Relaxed structures from a DFT study of SnCl4 adsorbed on hydroxylated monoclinic ZrO2(-111), with 4.5 bridging OH per nm²

They can include metastable forms and reference structures, such as a clean host or a free molecule. Learned potentials proposed many of the starting structures, and made any amorphous part.

A slab (Cl4H12O78SnZr36), relaxed in r2SCAN+rVV10 with the first 45 atoms held:
131
Lattice="11.9703 0 0 -4.9808 11.1149 0 0 0 31" pbc="T T F"
H 0.136 2.003 5.001
H 6.455 5.707 5.001
H 0.808 9.414 5
H 7.439 2.711 5.131
H 1.79 6.416 5.131
H -3.862 10.115 5.135
O -0.314 2.757 5.399
O 6.005 6.461 5.4
O 0.357 10.167 5.4
O 7.946 3.331 5.665
O 2.297 7.037 5.664
O -3.355 10.739 5.665
O 10.665 0.424 6.316
O 5.014 4.129 6.315
O -0.636 7.834 6.316
O 4.149 0.677 6.63
O 8.146 0.699 6.563
Zr 9.684 2.355 6.648
O -1.501 4.382 6.631
O 2.496 4.404 6.561
Zr 4.033 6.059 6.648
O -3.155 8.109 6.562
O 4.819 8.087 6.63
Zr -1.617 9.764 6.647
Zr 3.741 2.632 7.046
Zr -1.91 6.337 7.046
Zr 4.411 10.042 7.046
Zr 6.226 0.108 7.101
Zr 0.575 3.813 7.1
Zr 6.894 7.518 7.101
O 1.75 2.014 7.175
O 8.07 5.719 7.178
O 2.42 9.424 7.178
Zr 0.501 0.4 7.405
Zr 6.821 4.106 7.405
Zr 1.17 7.811 7.405
O 5.89 2.14 7.743
O 0.24 5.845 7.743
O 6.559 9.55 7.743
O -0.659 2.231 8.026
O 5.661 5.936 8.027
O 0.011 9.641 8.027
O 8.57 3.07 8.241
O 2.919 6.775 8.241
O -2.731 10.48 8.24
O 3.804 3.028 8.973
O -1.857 6.707 8.987
O 4.474 10.429 8.993
O 6.692 0.197 9.316
O 1.019 3.904 9.31
O 7.353 7.593 9.325
O 0.234 0.314 9.544
O 6.572 4.019 9.549
O 0.913 7.731 9.543
Zr 5.556 2.029 9.834
Zr -0.09 5.744 9.842
Zr 6.222 9.445 9.87
O 4.245 0.464 9.991
O 4.915 7.875 10.006
O -1.406 4.169 10.055
Zr -0.275 2.334 10.168
Zr 6.043 6.039 10.182
Zr 0.389 9.755 10.165
Zr -2.683 10.965 10.248
Zr 8.626 3.551 10.281
Zr 2.972 7.272 10.256
O 9.744 1.734 10.444
O 4.097 5.438 10.423
O -1.559 9.133 10.407
Zr 8.445 0.147 10.588
Zr 2.771 3.874 10.558
Zr -2.879 7.57 10.581
O 1.784 1.882 10.844
O 8.115 5.553 10.917
O 2.452 9.297 10.89
O 7.3 1.99 11.108
O 1.653 5.709 11.094
O -3.996 9.403 11.097
O 4.508 2.873 11.404
O -1.111 6.602 11.433
O 5.208 10.297 11.483
O -0.225 2.791 12.207
O 6.111 6.577 12.19
O 0.448 10.258 12.177
O 3.346 7.365 12.384
O -2.315 11.066 12.371
O 9.001 3.61 12.552
O 8.155 0.104 12.697
O 2.45 3.765 12.654
O -3.214 7.463 12.677
Zr 1.556 1.752 12.994
Zr 2.172 9.207 13.031
O 6.539 3.893 13.101
Zr 7.839 5.497 13.058
O 0.229 0.179 13.176
O 0.943 7.601 13.238
Zr 7.633 2.073 13.272
Zr 4.551 3.277 13.338
Zr 2.156 5.814 13.303
Zr -3.57 9.499 13.309
Zr -1.068 7.019 13.363
Zr 5.266 10.673 13.479
O 5.767 1.486 13.717
Zr -1.168 3.709 13.793
O 0.195 5.248 13.775
O 4.182 5.233 13.78
Zr 4.972 7.274 13.775
O 6.463 8.915 13.771
O -1.48 8.951 13.754
Zr -0.7 10.959 13.777
O 3.321 1.762 14.101
O -2.314 5.504 14.126
O 3.978 9.179 14.092
O 9.541 1.573 14.31
O 0.53 2.596 14.618
O 6.695 6.304 14.729
O 1.016 9.985 14.701
O 3.019 6.863 15.014
O -2.695 10.553 14.984
H 1.539 10.452 15.379
H 1.793 0.109 15.47
H 6.626 5.712 15.486
H 2.59 7.605 15.455
H 0.671 2.598 15.567
Cl 7.465 3.171 15.833
O -1.461 3.467 15.943
Cl 11.226 0.025 16.249
Sn 9.466 1.706 16.4
H -1.841 4.199 16.442
Cl 2.896 11.065 16.832
Cl 9.668 2.315 18.658

A slab (Cl4H12O78SnZr36), relaxed in r2SCAN+rVV10 with the first 45 atoms held:
131
Lattice="11.9703 0 0 -4.9808 11.1149 0 0 0 31" pbc="T T F"
H 0.136 2.003 5.001
H 6.455 5.707 5.001
H 0.808 9.414 5
H 7.439 2.711 5.131
H 1.79 6.416 5.131
H -3.862 10.115 5.135
O -0.314 2.757 5.399
O 6.005 6.461 5.4
O 0.357 10.167 5.4
O 7.946 3.331 5.665
O 2.297 7.037 5.664
O -3.355 10.739 5.665
O 10.665 0.424 6.316
O 5.014 4.129 6.315
O -0.636 7.834 6.316
O 4.149 0.677 6.63
O 8.146 0.699 6.563
Zr 9.684 2.355 6.648
O -1.501 4.382 6.631
O 2.496 4.404 6.561
Zr 4.033 6.059 6.648
O -3.155 8.109 6.562
O 4.819 8.087 6.63
Zr -1.617 9.764 6.647
Zr 3.741 2.632 7.046
Zr -1.91 6.337 7.046
Zr 4.411 10.042 7.046
Zr 6.226 0.108 7.101
Zr 0.575 3.813 7.1
Zr 6.894 7.518 7.101
O 1.75 2.014 7.175
O 8.07 5.719 7.178
O 2.42 9.424 7.178
Zr 0.501 0.4 7.405
Zr 6.821 4.106 7.405
Zr 1.17 7.811 7.405
O 5.89 2.14 7.743
O 0.24 5.845 7.743
O 6.559 9.55 7.743
O -0.659 2.231 8.026
O 5.661 5.936 8.027
O 0.011 9.641 8.027
O 8.57 3.07 8.241
O 2.919 6.775 8.241
O -2.731 10.48 8.24
O 3.8 3.019 8.975
O -1.861 6.706 8.987
O 4.469 10.428 8.997
O 6.692 0.192 9.316
O 1.019 3.9 9.304
O 7.353 7.591 9.329
O 0.236 0.314 9.541
O 6.571 4.019 9.546
O 0.915 7.733 9.546
Zr 5.565 2.027 9.838
Zr -0.094 5.739 9.839
Zr 6.222 9.445 9.864
O 4.247 0.466 10.005
O 4.919 7.877 10.021
O -1.408 4.166 10.061
Zr -0.273 2.334 10.157
Zr 6.041 6.035 10.177
Zr 0.389 9.754 10.166
Zr 8.62 3.533 10.287
Zr 2.97 7.268 10.258
Zr -2.682 10.967 10.25
O 9.749 1.726 10.435
O 4.094 5.437 10.404
O -1.564 9.136 10.405
Zr 8.436 0.157 10.6
Zr 2.772 3.872 10.558
Zr -2.88 7.573 10.585
O 1.783 1.881 10.848
O 8.112 5.536 10.928
O 2.461 9.3 10.898
O 7.294 1.987 11.109
O 1.649 5.699 11.087
O -4.001 9.41 11.102
O 4.535 2.904 11.408
O -1.111 6.614 11.423
O 5.225 10.314 11.482
O -0.222 2.804 12.195
O 6.094 6.531 12.197
O 0.451 10.24 12.178
O 3.332 7.336 12.374
O -2.317 11.072 12.378
O 8.992 3.558 12.559
O 8.176 0.112 12.726
O 2.448 3.757 12.652
O -3.226 7.467 12.677
Zr 1.559 1.762 13.005
Zr 2.169 9.186 13.028
Zr 7.833 5.477 13.056
O 0.242 0.184 13.233
O 0.941 7.586 13.248
Zr 4.558 3.264 13.346
O 6.565 3.874 13.285
Zr 2.152 5.801 13.305
Zr -3.553 9.501 13.317
Zr 7.665 2.052 13.373
Zr -1.071 7.006 13.354
Zr 5.282 10.663 13.457
O 5.751 1.468 13.7
O 0.182 5.228 13.735
O -1.477 8.941 13.743
Zr -1.163 3.68 13.772
O 4.18 5.226 13.77
Zr 4.971 7.249 13.783
O 6.488 8.925 13.844
Zr -0.692 10.958 13.779
O 4.002 9.137 14.022
O 3.322 1.761 14.11
O -2.329 5.491 14.072
O 9.709 1.554 14.335
O 0.542 2.626 14.634
O 6.698 6.285 14.749
O 1.018 9.978 14.7
O 3.023 6.859 15.01
O -2.66 10.536 15.002
H 7.182 6.743 15.442
H 1.56 10.386 15.401
H 1.843 0.094 15.501
H 0.462 2.212 15.504
O 7.735 2.514 15.508
H 2.593 7.591 15.467
H 7.037 2.86 16.072
Sn 9.376 1.625 16.444
Cl -1.462 3.845 16.401
Cl 3.259 10.621 16.62
Cl 11.481 0.429 16.682
Cl 8.712 2.188 18.632
